Relaxed structures: Cmcm LaRh(001) on I4/mmm Ba2ZrO4(001)

3 cells of LaRh(001) on 4 of Ba2ZrO4(001), with [3-10] along [010]; the film is strained by +2.7% and −0.6% in the plane and −0.6% along its normal. The learned potential PET-MAD placed the film on the substrate, for up to three pairs of terminations. DFT then relaxed up to 6 Å on each side of the interface, with the rest of the substrate held and the rest of the film rigid, and the same atoms of each slab alone.

The interface (24 Ba, 18 La, 48 O, 18 Rh and 12 Zr atoms), relaxed in r2SCAN+rVV10:
120
Lattice="8.3632 0 0 0 8.3632 0 0 0 43.2" pbc="T T F"
O 4.17 0.004 6.564
O 8.352 0.004 6.564
O 4.17 4.186 6.564
O 8.352 4.186 6.564
Ba 2.094 2.093 6.682
Ba 6.276 2.093 6.682
Ba 2.094 6.275 6.682
Ba 6.276 6.275 6.682
Zr 4.179 0.002 8.628
Zr 8.36 0.002 8.628
O 4.175 2.093 8.634
O 8.357 2.093 8.634
O 2.086 4.179 8.632
Zr 4.179 4.184 8.628
O 6.268 4.179 8.632
Zr 8.36 4.184 8.628
O 4.175 6.275 8.634
O 8.357 6.275 8.634
O 2.086 8.36 8.632
O 6.268 8.36 8.632
Ba 2.088 2.091 10.637
Ba 6.269 2.091 10.637
Ba 2.088 6.273 10.637
Ba 6.269 6.273 10.637
O 4.176 0.008 10.778
O 8.358 0.008 10.778
O 4.176 4.19 10.778
O 8.358 4.19 10.778
O 2.091 2.091 13.241
O 6.272 2.091 13.241
O 2.091 6.272 13.241
O 6.272 6.272 13.241
Ba 0 0 13.378
Ba 4.182 0 13.378
Ba 0 4.182 13.378
Ba 4.182 4.182 13.378
O 2.091 0 15.36
O 6.272 0 15.36
O 0 2.091 15.36
Zr 2.091 2.091 15.36
O 4.182 2.091 15.36
Zr 6.272 2.091 15.36
O 2.091 4.182 15.36
O 6.272 4.182 15.36
O 0 6.272 15.36
Zr 2.091 6.272 15.36
O 4.182 6.272 15.36
Zr 6.272 6.272 15.36
Ba 0 0 17.343
Ba 4.182 0 17.343
Ba 0 4.182 17.343
Ba 4.182 4.182 17.343
O 2.091 2.091 17.479
O 6.272 2.091 17.479
O 2.091 6.272 17.479
O 6.272 6.272 17.479
O 4.073 0.034 19.972
O 4.267 4.107 19.953
O 8.313 4.259 19.974
O 0.088 8.302 19.956
Ba 2.114 2.056 20.097
Ba 6.253 2.116 20.089
Ba 6.3 6.242 20.095
Ba 2.064 6.304 20.088
O 6.262 0.001 21.921
O 8.36 2.099 21.977
O 2.099 4.193 21.986
O 4.166 6.262 22
Zr 8.328 0.029 22.063
O 4.202 2.074 22.139
Zr 0.027 4.161 22.086
Zr 4.163 4.198 22.052
O 6.287 4.163 22.15
Zr 4.205 8.335 22.086
O 2.085 0.009 22.206
O 8.355 6.276 22.174
Ba 2.026 6.342 24.038
O 8.114 0.169 24.139
Ba 2.192 2.07 24.098
Ba 6.104 2.242 24.068
O 4.161 4.182 24.14
Ba 6.316 6.155 24.107
O 0.168 4.059 24.225
O 4.378 8.2 24.214
Rh 3.685 4.646 26.217
La 7.793 0.508 26.435
La 0.949 4.26 26.699
La 4.152 7.392 26.678
Rh 1.97 0.927 27.107
Rh 7.427 6.41 27.393
La 6.153 4.509 28.634
La 3.69 2.139 28.703
Rh 0.256 2.416 28.677
Rh 5.857 8.191 28.679
Rh 3.148 5.208 28.826
La 1.169 7.322 29.013
Rh 7.333 6.523 30.491
Rh 1.839 1.009 30.71
La 6.939 1.412 30.715
La 1.232 4.153 30.717
Rh 4.601 3.75 30.797
La 4.259 7.084 30.772
Rh 0.352 2.433 32.749
Rh 3.14 5.221 32.749
Rh 5.927 8.009 32.749
La 3.651 1.946 32.77
La 6.439 4.733 32.77
La 0.864 7.521 32.77
Rh 1.942 0.881 34.708
Rh 4.73 3.669 34.708
Rh 7.518 6.457 34.708
La 6.88 1.461 34.792
La 1.305 4.249 34.792
La 4.093 7.037 34.792
Rh 0.476 2.202 36.578
Rh 3.264 4.99 36.578
Rh 6.052 7.778 36.578
La 3.428 2.152 36.774
La 6.216 4.94 36.774
La 0.64 7.728 36.774

The strained slab of Cmcm LaRh(001) alone (18 La and 18 Rh atoms), relaxed in r2SCAN+rVV10:
36
Lattice="8.3632 0 0 0 8.3632 0 0 0 24" pbc="T T F"
La 7.254 1.114 6.945
La 1.224 4.461 6.857
La 3.91 7.145 6.862
Rh 1.916 0.221 7.026
Rh 8.162 6.458 7.021
Rh 3.93 4.443 7.151
Rh 0.416 2.294 8.709
Rh 6.085 7.953 8.707
La 3.579 1.987 8.846
La 6.384 4.79 8.846
La 0.997 7.377 9.315
Rh 3.13 5.24 9.488
La 6.89 1.481 10.917
Rh 1.845 1.063 10.991
Rh 4.707 3.665 10.995
Rh 7.307 6.528 10.988
La 1.231 4.161 11.05
La 4.207 7.138 11.053
La 3.635 1.964 13.028
Rh 0.335 2.452 13.008
La 6.422 4.751 13.028
Rh 3.123 5.239 13.008
La 0.847 7.539 13.028
Rh 5.911 8.027 13.008
Rh 1.926 0.899 14.966
Rh 4.713 3.687 14.966
Rh 7.501 6.475 14.966
La 6.864 1.479 15.051
La 1.288 4.267 15.051
La 4.076 7.055 15.051
Rh 0.46 2.22 16.836
Rh 3.247 5.008 16.836
Rh 6.035 7.796 16.836
La 3.411 2.171 17.033
La 6.199 4.958 17.033
La 0.624 7.746 17.033
